Relaxed structures: I4/mmm In(110) on I-42m V3S(110)

8 cells of In(110) on 3 of V3S(110), with [001] along [1-13]; the film is strained by +2.2% and −0.3% in the plane and −1.7% along its normal. The learned potential PET-MAD placed the film on the substrate, for up to three pairs of terminations. DFT then relaxed up to 6 Å on each side of the interface, with the rest of the substrate held and the rest of the film rigid, and the same atoms of each slab alone.

The interface (In40S24V72), relaxed in r2SCAN+rVV10:
136
Lattice="6.7818 6.6343 0 -6.7818 6.6343 0 0 0 35.84" pbc="T T F"
V -3.554 6.63 6.506
V 0.967 6.63 6.506
V 5.488 6.63 6.506
S 0.061 1.863 6.638
S -2.196 4.764 6.634
S 2.325 4.764 6.634
S -2.2 8.497 6.638
S 2.321 8.497 6.638
S 0.064 11.399 6.634
V -2.222 2.426 6.806
V 2.299 2.426 6.806
V 0.041 4.202 6.811
V 0.038 9.06 6.806
V -2.219 10.836 6.811
V 2.302 10.836 6.811
V -5.602 6.63 7.602
V -1.081 6.63 7.602
V 3.44 6.63 7.602
V -1.141 1.239 8.846
V -3.401 5.39 8.846
V 1.12 5.39 8.846
V -3.402 7.873 8.846
V 1.119 7.873 8.846
V -1.14 12.025 8.846
V 1.056 2.585 8.855
V -1.206 4.04 8.862
V 3.315 4.04 8.862
V -1.205 9.22 8.855
V 3.316 9.22 8.855
V 1.054 10.674 8.862
V -5.555 6.633 10.075
V -1.034 6.633 10.075
V 3.487 6.633 10.075
S 0.015 1.897 10.794
S -2.244 4.738 10.8
S 2.277 4.738 10.8
S -2.246 8.531 10.794
S 2.276 8.531 10.794
S 0.016 11.373 10.8
V -2.261 2.373 11.202
V 2.261 2.373 11.202
V 0 4.261 11.202
V 0 9.007 11.202
V -2.261 10.896 11.202
V 2.261 10.896 11.202
V -3.354 6.634 11.486
V 1.167 6.634 11.486
V 5.689 6.634 11.486
V -5.614 6.634 12.807
V -1.093 6.634 12.807
V 3.428 6.634 12.807
V 0.005 2.375 13.106
V -2.263 4.271 13.116
V 2.257 4.27 13.115
V -2.256 9.01 13.108
V 2.265 9.011 13.108
V -0.003 10.905 13.115
S -4.51 8.54 13.543
S 0.01 8.541 13.542
S 4.531 8.54 13.54
S -4.519 4.727 13.566
S 0.002 4.725 13.565
S 4.524 4.727 13.562
V -3.338 6.639 14.283
V 1.183 6.639 14.281
V 5.705 6.64 14.281
V 1.059 1.226 15.444
V -1.132 2.664 15.435
V -1.2 7.86 15.445
V 3.317 7.862 15.443
V -3.391 9.293 15.442
V 1.128 9.291 15.442
V -3.397 4.025 15.484
V 1.129 4.03 15.482
V -1.198 5.44 15.467
V 3.321 5.44 15.462
V -1.133 10.657 15.475
V 1.065 12.071 15.471
V -3.355 6.657 16.828
V 1.171 6.66 16.829
V 5.69 6.661 16.827
S -4.556 8.612 17.34
S -0.033 8.616 17.342
S 4.489 8.617 17.334
S -4.553 4.735 17.415
S -0.034 4.733 17.403
S 4.486 4.732 17.388
V -0.015 2.43 17.768
V -2.281 4.259 17.827
V 2.237 4.263 17.829
V -2.286 9.071 17.775
V 2.246 9.062 17.778
V -0.017 10.898 17.83
V -5.747 6.681 18.044
V -1.218 6.685 18.038
V 3.309 6.682 18.042
In 5.647 6.834 19.814
In -3.376 6.899 19.802
In 1.164 6.862 19.817
In 1.151 2.426 20.261
In 3.499 9.064 20.277
In -1.011 9.203 20.251
In -1.163 4.737 20.415
In 3.427 4.7 20.403
In 1.046 11.432 20.44
In -3.547 4.73 22.411
In 1.228 4.756 22.413
In -1.264 7.442 22.521
In -1.175 1.473 22.621
In 2.121 8.028 22.743
In -1.189 11.291 22.691
In -4.514 8.064 22.779
In -2.884 3.054 24.842
In 0.507 3.054 24.842
In -6.275 6.371 24.842
In -2.884 6.371 24.842
In 0.507 6.371 24.842
In 3.898 6.371 24.842
In -2.884 9.688 24.842
In 0.507 9.688 24.842
In -1.188 1.39 27.138
In -4.578 4.707 27.138
In -1.188 4.707 27.138
In 2.203 4.707 27.138
In -4.579 8.024 27.138
In -1.188 8.024 27.138
In 2.203 8.024 27.138
In -1.188 11.341 27.138
In -2.883 3.053 29.435
In 0.508 3.052 29.435
In -6.274 6.37 29.435
In -2.883 6.37 29.435
In 0.508 6.37 29.435
In 3.899 6.37 29.435
In -2.883 9.687 29.435
In 0.508 9.687 29.435

The strained slab of I4/mmm In(110) alone (In40), relaxed in r2SCAN+rVV10:
40
Lattice="6.7818 6.6343 0 -6.7818 6.6343 0 0 0 22.4" pbc="T T F"
In -2.898 3.087 6.603
In 0.493 3.087 6.603
In -6.289 6.405 6.603
In -2.898 6.405 6.603
In 0.493 6.405 6.603
In 3.883 6.405 6.603
In -2.898 9.722 6.603
In 0.493 9.722 6.603
In -1.203 1.427 8.951
In -4.593 4.744 8.951
In -1.203 4.744 8.951
In 2.188 4.744 8.951
In -4.593 8.061 8.951
In -1.203 8.061 8.951
In 2.188 8.061 8.951
In -1.203 11.378 8.951
In -2.897 3.088 11.208
In 0.494 3.088 11.208
In -6.288 6.405 11.208
In -2.897 6.405 11.208
In 0.494 6.405 11.208
In 3.885 6.405 11.208
In -2.897 9.722 11.208
In 0.494 9.722 11.208
In -1.2 1.424 13.504
In -4.591 4.741 13.504
In -1.2 4.741 13.504
In 2.19 4.741 13.504
In -4.591 8.058 13.504
In -1.2 8.058 13.504
In 2.19 8.058 13.504
In -1.2 11.375 13.504
In -2.896 3.087 15.801
In 0.495 3.087 15.801
In -6.287 6.404 15.801
In -2.896 6.404 15.801
In 0.495 6.404 15.801
In 3.886 6.404 15.801
In -2.896 9.721 15.801
In 0.495 9.721 15.801
